Relaxed point defects in GaAl3O6 (R-3)

Each is one defect in a periodic cell, named by the atoms that it adds and removes. Nearby atoms may have rearranged, and its site needn't be the most stable one. Unless it was free, the lattice is the bulk crystal's, which may come from another functional.

One interstitial Si atom (Al24Ga8O48Si, charge +2), loosely relaxed in r2SCAN:
81
Lattice="-9.632 0 0 -4.816 -8.3415 0 -4.816 -2.7805 8.7443" pbc="T T T"
Al -11.848 -6.774 0.023
Al -7.274 -6.925 0.143
Al -4.808 -2.826 0.237
Al -9.627 -2.745 0.243
O -6.965 -8.45 1.048
O -11.441 -8.344 1.043
O -8.889 -6.743 1.046
O -13.317 -6.646 1.044
O -10.994 -5.527 1.024
O -6.176 -5.724 1.118
O -4.121 -4.3 1.101
O -8.896 -4.243 1.066
O -6.4 -2.68 1.112
O -11.29 -2.575 1.112
O -8.447 -1.504 1.068
O -3.981 -1.493 1.126
Si -13.178 -8.214 1.579
Ga -9.611 -8.29 1.905
Ga -7.191 -4.276 1.881
Ga -12.012 -4.188 1.885
Ga -5.58 -8.21 2.081
Al -9.621 -5.54 2.445
Al -4.782 -5.49 2.528
Al -2.606 -1.512 2.49
Al -7.044 -1.68 2.575
O -12.72 -8.401 3.206
O -8.143 -8.352 3.332
O -10.352 -7.038 3.28
O -12.768 -5.501 3.325
O -7.976 -5.477 3.298
O -10.547 -4.176 3.293
O -5.739 -4.166 3.328
O -3.193 -2.958 3.342
O -7.992 -2.94 3.338
O -5.5 -1.325 3.338
O -5.602 -6.936 3.45
O -10.539 -1.292 3.377
Al -9.664 -2.782 4.138
Al -11.971 -6.95 4.183
Al -7.293 -6.918 4.224
Al -4.809 -2.82 4.223
Al -9.615 -8.357 4.611
Al -12.038 -4.197 4.607
Al -7.244 -4.174 4.623
Al -14.501 -8.333 4.671
O -13.684 -9.809 5.368
O -8.877 -9.847 5.447
O -11.271 -8.258 5.436
O -13.514 -6.975 5.417
O -8.74 -6.937 5.446
O -11.268 -5.668 5.447
O -8.906 -4.084 5.441
O -11.132 -2.79 5.444
O -6.308 -2.781 5.444
O -16.137 -8.218 5.453
O -6.486 -5.623 5.495
O -13.702 -4.098 5.467
Al -16.861 -9.726 6.206
Al -12.038 -9.742 6.241
Al -14.428 -5.574 6.289
Al -9.622 -5.559 6.291
Ga -12.005 -6.951 6.84
Ga -9.628 -2.79 6.808
Ga -7.201 -6.909 6.862
Ga -4.798 -2.784 6.884
O -15.324 -9.619 7.581
O -12.771 -8.488 7.641
O -7.967 -8.475 7.592
O -12.986 -5.517 7.634
O -7.914 -2.655 7.585
O -10.56 -9.696 7.704
O -10.3 -6.852 7.684
O -15.099 -6.797 7.656
O -8.191 -5.512 7.681
O -10.374 -4.338 7.664
O -5.567 -4.293 7.747
O -12.678 -2.656 7.662
Al -11.985 -4.225 8.426
Al -14.377 -8.265 8.493
Al -9.585 -8.343 8.504
Al -7.27 -4.166 8.491

One interstitial Si atom (Al24Ga8O48Si, charge +4), loosely relaxed in r2SCAN:
81
Lattice="-9.632 0 0 -4.816 -8.3415 0 -4.816 -2.7805 8.7443" pbc="T T T"
Al -7.216 -6.979 0.207
Al -12.062 -6.943 0.207
Al -9.608 -2.764 0.207
Al -4.814 -2.782 0.414
O -8.9 -6.835 0.986
O -11.097 -5.556 0.988
O -8.891 -4.294 0.986
O -6.551 -8.465 1.08
O -11.349 -8.401 1.115
O -13.682 -6.776 1.08
O -6.312 -5.633 1.117
O -4.182 -4.309 1.131
O -11.227 -2.655 1.116
O -6.451 -2.567 1.132
O -3.807 -1.473 1.131
O -8.654 -1.446 1.08
Ga -9.603 -8.392 1.851
Ga -14.444 -8.343 1.856
Ga -12.094 -4.17 1.852
Ga -7.192 -4.127 1.853
Al -9.629 -5.562 2.04
Al -4.813 -5.575 2.464
Al -7.23 -1.384 2.464
Al -2.392 -1.386 2.464
O -12.96 -8.369 3.302
O -8.171 -8.327 3.32
O -5.53 -7.047 3.303
O -12.749 -5.443 3.322
O -5.759 -4.2 3.308
O -7.962 -2.921 3.32
O -3.11 -2.895 3.308
O -10.391 -1.273 3.303
O -5.565 -1.253 3.308
O -10.362 -6.819 3.353
O -8.175 -5.573 3.355
O -10.342 -4.302 3.353
Al -12.126 -6.993 4.12
Al -7.14 -7.011 4.119
Al -4.812 -2.783 4.149
Al -9.617 -2.684 4.12
Si -9.629 -5.565 4.369
Al -9.64 -8.44 4.617
Al -14.445 -8.343 4.589
Al -12.117 -4.114 4.618
Al -7.13 -4.133 4.618
O -13.691 -9.873 5.43
O -8.866 -9.852 5.434
O -16.147 -8.231 5.429
O -11.295 -8.206 5.417
O -13.498 -6.926 5.43
O -8.911 -6.825 5.385
O -6.506 -5.684 5.416
O -11.082 -5.552 5.384
O -8.894 -4.31 5.384
O -13.726 -4.079 5.436
O -11.085 -2.8 5.417
O -6.296 -2.757 5.436
Al -16.865 -9.739 6.273
Al -12.026 -9.741 6.275
Al -14.443 -5.55 6.274
Al -9.628 -5.563 6.698
Ga -12.063 -7 6.884
Ga -7.164 -6.956 6.885
Ga -4.812 -2.782 6.881
Ga -9.653 -2.734 6.886
O -15.451 -9.653 7.606
O -12.807 -8.559 7.606
O -8.03 -8.471 7.622
O -15.075 -6.817 7.607
O -12.944 -5.493 7.62
O -7.908 -2.725 7.623
O -10.603 -9.68 7.658
O -5.574 -4.349 7.658
O -12.705 -2.66 7.658
O -10.365 -6.832 7.751
O -8.16 -5.568 7.751
O -10.356 -4.289 7.752
Al -14.444 -8.344 8.324
Al -9.649 -8.361 8.531
Al -7.194 -4.183 8.531
Al -12.041 -4.147 8.531

One interstitial Si atom (Al24Ga8O48Si), loosely relaxed in r2SCAN:
81
Lattice="-9.632 0 0 -4.816 -8.3415 0 -4.816 -2.7805 8.7443" pbc="T T T"
Si -13.865 -8.3 0.222
Al -11.735 -6.907 0.218
Al -7.247 -6.913 0.216
Al -9.642 -2.819 0.177
Al -4.764 -2.848 0.226
O -13.408 -6.711 0.858
O -8.461 -1.521 0.881
O -6.934 -8.449 1.148
O -8.867 -6.734 1.102
O -6.191 -5.646 1.12
O -10.991 -5.543 1.098
O -4.099 -4.317 1.084
O -8.903 -4.245 1.079
O -6.371 -2.676 1.067
O -11.252 -2.607 1.129
O -3.922 -1.544 1.128
O -11.253 -8.455 1.161
Ga -9.555 -8.334 1.924
Ga -12.017 -4.175 1.917
Ga -7.193 -4.165 1.895
Ga -14.873 -8.329 2.118
Al -9.615 -5.545 2.483
Al -4.815 -5.515 2.476
Al -2.519 -1.451 2.481
Al -7.202 -1.329 2.48
O -10.363 -7.024 3.316
O -12.794 -5.481 3.288
O -7.969 -5.449 3.308
O -10.541 -4.167 3.32
O -5.728 -4.156 3.32
O -3.174 -2.911 3.339
O -7.975 -2.839 3.274
O -12.963 -8.357 3.353
O -8.159 -8.364 3.363
O -5.584 -6.975 3.363
O -10.49 -1.321 3.378
O -5.564 -1.301 3.351
Al -12.037 -6.958 4.131
Al -7.255 -6.94 4.19
Al -9.629 -2.781 4.153
Al -4.823 -2.777 4.184
Al -9.643 -8.349 4.615
Al -12.05 -4.171 4.626
Al -7.227 -4.165 4.588
Al -14.417 -8.332 4.662
O -13.694 -9.831 5.434
O -16.094 -8.242 5.433
O -11.308 -8.225 5.421
O -13.532 -6.932 5.434
O -8.725 -6.941 5.435
O -6.482 -5.66 5.427
O -11.272 -5.645 5.432
O -8.877 -4.074 5.42
O -6.348 -2.762 5.448
O -8.888 -9.848 5.472
O -13.726 -4.08 5.453
O -11.134 -2.779 5.478
Al -16.86 -9.715 6.278
Al -12.064 -9.685 6.287
Al -14.449 -5.569 6.276
Al -9.608 -5.559 6.269
Ga -12.013 -6.953 6.819
Ga -7.174 -6.934 6.85
Ga -9.61 -2.769 6.838
Ga -5.001 -2.803 6.865
O -10.725 -9.463 7.614
O -7.924 -8.502 7.574
O -12.967 -5.517 7.592
O -5.74 -4.547 7.629
O -10.286 -4.364 7.633
O -7.897 -2.662 7.644
O -15.272 -9.618 7.656
O -12.827 -8.455 7.654
O -15.087 -6.886 7.655
O -10.289 -6.823 7.65
O -8.176 -5.555 7.679
O -12.363 -2.694 7.826
Al -9.566 -8.311 8.441
Al -14.372 -8.289 8.533
Al -11.845 -4.326 8.474
Al -7.282 -4.187 8.543

One interstitial Si atom (Al24Ga8O48Si, charge +1, atomic moments summing to 0.8 μB), loosely relaxed in r2SCAN:
81
Lattice="-9.632 0 0 -4.816 -8.3415 0 -4.816 -2.7805 8.7443" pbc="T T T"
Al -11.749 -6.888 0.206
Al -7.243 -6.929 0.226
Al -9.629 -2.822 0.192
Al -4.761 -2.847 0.227
Si -13.847 -8.303 0.313
O -13.404 -6.729 0.88
O -8.472 -1.515 0.916
O -11.278 -8.456 1.126
O -8.865 -6.741 1.087
O -6.176 -5.658 1.107
O -10.987 -5.542 1.085
O -8.898 -4.254 1.071
O -4.09 -4.32 1.081
O -6.369 -2.678 1.072
O -11.25 -2.598 1.11
O -3.921 -1.535 1.121
O -6.918 -8.454 1.17
Ga -9.574 -8.329 1.914
Ga -12.007 -4.171 1.913
Ga -7.191 -4.173 1.89
Ga -14.916 -8.317 2.156
Al -9.614 -5.549 2.471
Al -4.81 -5.497 2.482
Al -2.543 -1.456 2.481
Al -7.21 -1.336 2.496
O -10.369 -7.026 3.307
O -12.793 -5.475 3.289
O -7.969 -5.452 3.304
O -10.54 -4.168 3.316
O -5.729 -4.157 3.319
O -3.18 -2.914 3.337
O -7.979 -2.845 3.273
O -5.569 -1.294 3.343
O -12.972 -8.354 3.351
O -8.164 -8.361 3.362
O -5.587 -6.952 3.374
O -10.503 -1.328 3.38
Al -12.036 -6.955 4.129
Al -4.827 -2.773 4.15
Al -7.263 -6.93 4.195
Al -9.629 -2.789 4.151
Al -9.646 -8.338 4.607
Al -12.044 -4.172 4.62
Al -7.236 -4.167 4.579
Al -14.403 -8.329 4.677
O -13.697 -9.834 5.439
O -16.085 -8.227 5.425
O -11.301 -8.234 5.436
O -13.528 -6.93 5.435
O -8.724 -6.94 5.437
O -11.272 -5.648 5.429
O -6.477 -5.642 5.445
O -8.882 -4.075 5.422
O -6.354 -2.76 5.432
O -8.889 -9.848 5.473
O -13.724 -4.07 5.458
O -11.148 -2.779 5.486
Al -16.848 -9.686 6.242
Al -12.063 -9.694 6.287
Al -14.436 -5.57 6.275
Al -9.611 -5.561 6.269
Ga -12.004 -6.949 6.817
Ga -7.184 -6.927 6.849
Ga -9.601 -2.782 6.833
Ga -4.971 -2.8 6.781
O -15.307 -9.642 7.643
O -10.641 -9.578 7.629
O -7.918 -8.508 7.568
O -10.275 -6.84 7.649
O -12.967 -5.527 7.603
O -10.31 -4.363 7.632
O -7.888 -2.663 7.647
O -12.789 -8.481 7.655
O -15.087 -6.854 7.655
O -8.164 -5.532 7.678
O -5.651 -4.432 7.651
O -12.545 -2.719 7.828
Al -14.365 -8.296 8.515
Al -9.556 -8.315 8.455
Al -11.86 -4.341 8.49
Al -7.272 -4.178 8.55

One interstitial Si atom (Al24Ga8O48Si, charge +3, atomic moments summing to 0.8 μB), loosely relaxed in r2SCAN:
81
Lattice="-9.632 0 0 -4.816 -8.3415 0 -4.816 -2.7805 8.7443" pbc="T T T"
Al -7.213 -6.978 0.204
Al -12.063 -6.946 0.204
Al -9.609 -2.762 0.204
Al -4.813 -2.781 0.414
O -8.891 -6.823 0.98
O -11.091 -5.568 0.98
O -8.9 -4.289 0.981
O -6.554 -8.46 1.083
O -11.365 -8.405 1.11
O -13.677 -6.775 1.084
O -6.3 -5.643 1.112
O -4.189 -4.31 1.132
O -11.222 -2.634 1.111
O -6.449 -2.56 1.135
O -3.803 -1.475 1.134
O -8.655 -1.449 1.082
Ga -9.607 -8.387 1.84
Ga -12.089 -4.165 1.84
Ga -7.19 -4.131 1.843
Ga -14.444 -8.343 1.854
Al -9.628 -5.56 2.039
Al -4.81 -5.574 2.467
Al -7.23 -1.386 2.467
Al -2.394 -1.384 2.468
O -12.958 -8.367 3.301
O -8.165 -8.328 3.33
O -5.531 -7.046 3.302
O -12.757 -5.447 3.334
O -5.75 -4.198 3.311
O -7.963 -2.914 3.328
O -3.116 -2.887 3.313
O -10.39 -1.275 3.303
O -5.571 -1.262 3.315
O -10.368 -6.816 3.351
O -8.172 -5.581 3.355
O -10.337 -4.297 3.352
Al -12.127 -6.993 4.128
Al -7.138 -7.012 4.128
Al -9.617 -2.685 4.128
Al -4.813 -2.782 4.153
Si -9.628 -5.563 4.369
Al -9.64 -8.442 4.61
Al -14.443 -8.343 4.585
Al -12.118 -4.114 4.61
Al -7.13 -4.133 4.61
O -13.686 -9.863 5.422
O -8.866 -9.851 5.434
O -16.14 -8.239 5.424
O -11.294 -8.212 5.41
O -13.507 -6.928 5.427
O -8.919 -6.829 5.385
O -6.5 -5.678 5.404
O -11.084 -5.546 5.383
O -8.888 -4.311 5.388
O -13.725 -4.079 5.436
O -11.091 -2.797 5.408
O -6.299 -2.759 5.436
Al -16.863 -9.741 6.27
Al -12.027 -9.74 6.271
Al -14.447 -5.551 6.271
Al -9.628 -5.565 6.699
Ga -12.066 -6.996 6.894
Ga -7.168 -6.96 6.897
Ga -4.813 -2.783 6.883
Ga -9.649 -2.739 6.897
O -15.454 -9.651 7.604
O -12.808 -8.565 7.602
O -8.035 -8.491 7.627
O -15.068 -6.816 7.605
O -12.956 -5.483 7.626
O -7.892 -2.72 7.628
O -10.602 -9.677 7.655
O -5.579 -4.35 7.654
O -12.703 -2.666 7.654
O -10.356 -6.836 7.756
O -8.165 -5.558 7.759
O -10.366 -4.303 7.758
Al -14.444 -8.345 8.324
Al -9.647 -8.364 8.534
Al -7.194 -4.18 8.534
Al -12.044 -4.148 8.534
